Relaxed surfaces of Sc2Te3 (Fddd)

Miller indices refer to the conventional cell with roughly a = 8.2 Å, b = 11.6 Å, c = 24.6 Å. A slab's termination, or an adsorbate's site, needn't be the most stable one. Unless it was free, the lattice is the bulk crystal's, which may come from another functional.

A (001) slab with O added as an adsorbate (1 O, 8 Sc and 12 Te atoms), relaxed in r2SCAN+rVV10 with the first 13 atoms held:
21
Lattice="7.1437 0 0 -2.3742 6.7376 0 0 0 25.1738" pbc="T T F"
Te 1.646 0.101 6.096
Te 4.311 3.268 6.096
Sc -0.594 1.684 6.623
Sc 2.978 1.684 8.122
Sc -1.781 5.053 8.149
Te 0.668 3.446 8.36
Te 2.915 6.661 8.36
Te 1.784 0.003 10.255
Te 4.173 3.365 10.255
Sc -0.594 1.684 10.411
Sc -1.781 5.053 12.263
Te 0.597 3.372 12.419
Te 2.986 6.734 12.419
Te 4.08 3.216 14.142
Sc -0.596 1.754 14.395
Te -0.594 6.722 14.421
Sc 1.813 4.956 14.641
Sc 4.807 5.193 16.083
O 2.896 5.451 16.093
Te 0.071 3.587 16.878
Te 5.985 1.072 17.081

A (001) slab with O added as an adsorbate (1 O, 8 Sc and 12 Te atoms), relaxed in r2SCAN+rVV10 with the first 13 atoms held:
21
Lattice="7.1437 0 0 -2.3742 6.7376 0 0 0 25.1738" pbc="T T F"
Te 1.646 0.101 6.096
Te 4.311 3.268 6.096
Sc -0.594 1.684 6.623
Sc 2.978 1.684 8.122
Sc -1.781 5.053 8.149
Te 0.668 3.446 8.36
Te 2.915 6.661 8.36
Te 1.784 0.003 10.255
Te 4.173 3.365 10.255
Sc -0.594 1.684 10.411
Sc -1.781 5.053 12.263
Te 0.597 3.372 12.419
Te 2.986 6.734 12.419
Te 2.29 0.262 13.722
Te 4.15 3.518 14.413
Sc -0.629 1.805 14.724
Sc 1.779 5.038 14.655
O 0.882 0.58 15.242
Sc -1.904 5.588 16.037
Te 5.163 0.072 16.683
Te 0.215 3.797 16.679

A (001) slab with O added as an adsorbate (1 O, 8 Sc and 12 Te atoms), relaxed in r2SCAN+rVV10 with the first 13 atoms held:
21
Lattice="7.1437 0 0 -2.3742 6.7376 0 0 0 25.1738" pbc="T T F"
Te 1.646 0.101 6.096
Te 4.311 3.268 6.096
Sc -0.594 1.684 6.623
Sc 2.978 1.684 8.122
Sc -1.781 5.053 8.149
Te 0.668 3.446 8.36
Te 2.915 6.661 8.36
Te 1.784 0.003 10.255
Te 4.173 3.365 10.255
Sc -0.594 1.684 10.411
Sc -1.781 5.053 12.263
Te 0.597 3.372 12.419
Te 2.986 6.734 12.419
Te 1.842 0.054 14.379
Te 4.116 3.311 14.369
Sc -0.545 1.712 14.503
Sc 1.765 4.98 14.528
Sc -1.726 5.006 16.227
Te 5.17 0.113 16.556
Te 0.581 3.369 16.587
O 4.256 5.825 17.446

A (001) slab with S added as an adsorbate (1 S, 8 Sc and 12 Te atoms), relaxed in r2SCAN+rVV10 with the first 13 atoms held:
21
Lattice="7.1437 0 0 -2.3742 6.7376 0 0 0 25.1738" pbc="T T F"
Te 1.646 0.101 6.096
Te 4.311 3.268 6.096
Sc -0.594 1.684 6.623
Sc 2.978 1.684 8.122
Sc -1.781 5.053 8.149
Te 0.668 3.446 8.36
Te 2.915 6.661 8.36
Te 1.784 0.003 10.255
Te 4.173 3.365 10.255
Sc -0.594 1.684 10.411
Sc -1.781 5.053 12.263
Te 0.597 3.372 12.419
Te 2.986 6.734 12.419
Te 1.845 0.093 14.324
Te 4.087 3.304 14.327
Sc 6.493 1.668 14.513
Sc 1.798 5.122 14.53
S 0.444 3.49 15.996
Sc -1.748 5.04 16.116
Te 3.111 6.653 16.574
Te -0.307 4.015 18.259

A (001) slab with S added as an adsorbate (1 S, 8 Sc and 12 Te atoms), relaxed in r2SCAN+rVV10 with the first 13 atoms held:
21
Lattice="7.1437 0 0 -2.3742 6.7376 0 0 0 25.1738" pbc="T T F"
Te 1.646 0.101 6.096
Te 4.311 3.268 6.096
Sc -0.594 1.684 6.623
Sc 2.978 1.684 8.122
Sc -1.781 5.053 8.149
Te 0.668 3.446 8.36
Te 2.915 6.661 8.36
Te 1.784 0.003 10.255
Te 4.173 3.365 10.255
Sc -0.594 1.684 10.411
Sc -1.781 5.053 12.263
Te 0.597 3.372 12.419
Te 2.986 6.734 12.419
Te 1.834 0.063 14.353
Te 4.111 3.323 14.359
Sc 6.483 1.659 14.495
Sc 1.81 5.144 14.518
Sc 5.315 5.099 16.204
Te 0.774 3.262 16.521
Te 3.033 6.713 16.575
S -0.692 4.297 18.139

A (001) slab with S added as an adsorbate (1 S, 8 Sc and 12 Te atoms), relaxed in r2SCAN+rVV10 with the first 13 atoms held:
21
Lattice="7.1437 0 0 -2.3742 6.7376 0 0 0 25.1738" pbc="T T F"
Te 1.646 0.101 6.096
Te 4.311 3.268 6.096
Sc -0.594 1.684 6.623
Sc 2.978 1.684 8.122
Sc -1.781 5.053 8.149
Te 0.668 3.446 8.36
Te 2.915 6.661 8.36
Te 1.784 0.003 10.255
Te 4.173 3.365 10.255
Sc -0.594 1.684 10.411
Sc -1.781 5.053 12.263
Te 0.597 3.372 12.419
Te 2.986 6.734 12.419
Te 4.096 3.252 14.128
Te 1.821 0.053 14.361
Sc 1.841 5.063 14.391
Sc 6.487 1.604 14.622
Sc -1.661 4.804 16.053
Te 3.159 6.302 16.612
S 6.17 2.605 16.939
Te 1.043 4.081 16.991

A (001) slab (8 Sc and 12 Te atoms), relaxed in r2SCAN+rVV10 with the first 13 atoms held:
20
Lattice="7.1437 0 0 -2.3742 6.7376 0 0 0 25.1738" pbc="T T F"
Te 1.646 0.101 6.096
Te 4.311 3.268 6.096
Sc -0.594 1.684 6.623
Sc 2.978 1.684 8.122
Sc -1.781 5.053 8.149
Te 0.668 3.446 8.36
Te 2.915 6.661 8.36
Te 1.784 0.003 10.255
Te 4.173 3.365 10.255
Sc -0.594 1.684 10.411
Sc -1.781 5.053 12.263
Te 0.597 3.372 12.419
Te 2.986 6.734 12.419
Te 1.846 0.083 14.314
Te 4.096 3.3 14.31
Sc 6.545 1.689 14.526
Sc 1.781 5.057 14.551
Sc 5.353 5.06 16.048
Te 0.449 3.479 16.577
Te 3.112 6.643 16.574
